Relaxed structures: Im-3m Na(110) on P6/mmm ZrB2(11-20)

9 cells of Na(110) on 6 of ZrB2(11-20), with [1-12] along [0001]; the film is strained by +3.9% and +0.9% in the plane and −1.9% along its normal. The learned potential PET-MAD placed the film on the substrate, for up to three pairs of terminations. DFT then relaxed up to 6 Å on each side of the interface, with the rest of the substrate held and the rest of the film rigid, and the same atoms of each slab alone.

The interface (B96Na36Zr48), relaxed in r2SCAN+rVV10:
180
Lattice="10.6414 0 0 0 10.9624 0 0 0 35.84" pbc="T T F"
Zr 0 2.74 6.905
Zr 3.547 2.74 6.905
Zr 7.094 2.74 6.905
Zr 0 8.221 6.905
Zr 3.547 8.221 6.905
Zr 7.094 8.221 6.905
B 1.773 0.854 7.039
B 5.32 0.854 7.039
B 8.867 0.854 7.039
B 1.774 4.626 7.039
B 5.322 4.626 7.039
B 8.869 4.626 7.039
B 1.773 6.335 7.039
B 5.32 6.335 7.039
B 8.867 6.335 7.039
B 1.774 10.107 7.039
B 5.322 10.107 7.039
B 8.869 10.107 7.039
Zr 0.001 0 8.517
Zr 3.549 0 8.517
Zr 7.096 0 8.517
B 1.774 1.835 8.502
B 5.321 1.835 8.502
B 8.868 1.835 8.502
B 1.775 3.645 8.503
B 5.322 3.645 8.503
B 8.87 3.645 8.503
Zr 0.001 5.481 8.517
Zr 3.549 5.481 8.517
Zr 7.096 5.481 8.517
B 1.774 7.316 8.502
B 5.321 7.316 8.502
B 8.868 7.316 8.502
B 1.775 9.126 8.503
B 5.322 9.126 8.503
B 8.87 9.126 8.503
B 1.773 0.915 10.112
B 5.32 0.915 10.112
B 8.868 0.915 10.112
Zr 0 2.741 10.093
Zr 3.547 2.741 10.093
Zr 7.094 2.741 10.093
B 1.774 4.567 10.111
B 5.321 4.567 10.111
B 8.868 4.567 10.111
B 1.773 6.396 10.112
B 5.32 6.396 10.112
B 8.868 6.396 10.112
Zr 0 8.222 10.093
Zr 3.547 8.222 10.093
Zr 7.094 8.222 10.093
B 1.774 10.048 10.111
B 5.321 10.048 10.111
B 8.868 10.048 10.111
Zr 0 0 11.684
Zr 3.547 0 11.684
Zr 7.094 0 11.684
B 1.774 1.827 11.684
B 5.321 1.827 11.684
B 8.868 1.827 11.684
B 1.774 3.654 11.684
B 5.321 3.654 11.684
B 8.868 3.654 11.684
Zr 0 5.481 11.684
Zr 3.547 5.481 11.684
Zr 7.094 5.481 11.684
B 1.774 7.308 11.684
B 5.321 7.308 11.684
B 8.868 7.308 11.684
B 1.774 9.135 11.684
B 5.321 9.135 11.684
B 8.868 9.135 11.684
B 1.773 0.914 13.265
B 5.321 0.914 13.264
B 8.868 0.913 13.264
Zr 0 2.74 13.257
Zr 3.547 2.741 13.256
Zr 7.094 2.741 13.256
B 1.773 4.568 13.264
B 5.321 4.568 13.264
B 8.868 4.568 13.264
B 1.773 6.395 13.264
B 5.321 6.395 13.264
B 8.868 6.395 13.264
Zr 0 8.222 13.257
Zr 3.547 8.222 13.257
Zr 7.094 8.222 13.256
B 1.773 10.049 13.265
B 5.321 10.049 13.264
B 8.868 10.049 13.265
B 1.773 1.825 14.848
B 5.32 1.825 14.847
B 8.867 1.824 14.848
B 1.773 3.655 14.847
B 5.32 3.656 14.847
B 8.867 3.655 14.847
Zr 0 5.481 14.85
Zr 3.546 5.481 14.85
Zr 7.094 5.481 14.85
B 1.773 7.306 14.848
B 5.32 7.306 14.848
B 8.867 7.306 14.847
B 1.773 9.137 14.848
B 5.32 9.137 14.846
B 8.868 9.137 14.848
Zr 0 0 14.852
Zr 3.547 0 14.851
Zr 7.094 0 14.851
B 5.32 0.906 16.447
B 8.866 0.905 16.45
B 1.772 4.575 16.446
B 5.32 4.577 16.447
B 8.868 4.575 16.446
B 1.772 6.387 16.447
B 5.32 6.386 16.448
B 8.868 6.387 16.446
B 1.774 10.058 16.45
B 5.32 10.056 16.446
B 8.866 10.058 16.449
B 1.774 0.905 16.45
Zr -0.001 2.738 16.469
Zr 3.546 2.741 16.469
Zr 7.093 2.741 16.469
Zr -0.001 8.224 16.469
Zr 3.546 8.221 16.469
Zr 7.094 8.221 16.468
B 1.775 1.864 17.948
B 5.32 1.869 17.94
B 8.865 1.863 17.947
B 1.772 3.617 17.944
B 5.32 3.622 17.948
B 8.868 3.617 17.945
B 1.771 7.346 17.946
B 5.32 7.341 17.949
B 8.868 7.346 17.944
B 1.775 9.1 17.947
B 5.32 9.095 17.939
B 8.865 9.099 17.947
Zr -0.001 0 18.044
Zr 3.555 0 18.04
Zr 7.085 0 18.04
Zr 3.54 5.481 18.035
Zr 7.1 5.481 18.035
Zr 10.64 5.481 18.03
Na 0 2.74 19.834
Na 3.55 2.731 19.836
Na 7.087 2.728 19.835
Na 3.553 8.238 19.835
Na 7.091 8.233 19.835
Na 10.638 8.225 19.834
Na 5.315 5.488 21.02
Na 1.809 0.015 21.172
Na 1.722 5.516 21.166
Na 8.903 5.46 21.182
Na 8.813 10.956 21.177
Na 5.313 0.008 21.463
Na 10.607 2.326 23.328
Na 7.094 3.026 23.338
Na 3.563 3.337 23.313
Na 7.023 7.676 23.306
Na 3.49 7.923 23.338
Na 10.621 8.653 23.332
Na 8.841 0.601 26.09
Na 5.294 1.819 26.09
Na 1.747 3.037 26.09
Na 8.841 4.255 26.09
Na 5.294 5.473 26.09
Na 1.747 6.691 26.09
Na 8.841 7.909 26.09
Na 5.294 9.127 26.09
Na 1.747 10.345 26.09
Na 3.521 0.605 28.988
Na 10.615 1.823 28.988
Na 7.068 3.041 28.988
Na 3.521 4.259 28.988
Na 10.615 5.477 28.988
Na 7.068 6.695 28.988
Na 3.521 7.913 28.988
Na 10.615 9.131 28.988
Na 7.068 10.349 28.988

The strained slab of Im-3m Na(110) alone (Na36), relaxed in r2SCAN+rVV10:
36
Lattice="10.6414 0 0 0 10.9624 0 0 0 22.4" pbc="T T F"
Na 8.835 0.588 6.869
Na 5.288 1.813 6.876
Na 1.739 3.03 6.875
Na 8.834 4.248 6.889
Na 5.292 5.467 6.877
Na 1.749 6.68 6.881
Na 8.839 7.899 6.882
Na 5.284 9.123 6.889
Na 1.74 10.337 6.884
Na 3.514 0.601 9.733
Na 10.597 1.81 9.727
Na 7.045 3.041 9.731
Na 3.507 4.259 9.731
Na 10.598 5.465 9.743
Na 7.055 6.693 9.733
Na 3.511 7.914 9.741
Na 10.603 9.122 9.737
Na 7.064 10.35 9.735
Na 8.838 0.601 12.634
Na 5.291 1.819 12.634
Na 1.744 3.037 12.634
Na 8.838 4.255 12.634
Na 5.291 5.473 12.634
Na 1.744 6.691 12.634
Na 8.838 7.909 12.634
Na 5.291 9.127 12.634
Na 1.744 10.345 12.634
Na 3.518 0.605 15.531
Na 10.612 1.823 15.531
Na 7.065 3.041 15.531
Na 3.518 4.259 15.531
Na 10.612 5.477 15.531
Na 7.065 6.695 15.531
Na 3.518 7.913 15.531
Na 10.612 9.131 15.531
Na 7.065 10.349 15.531
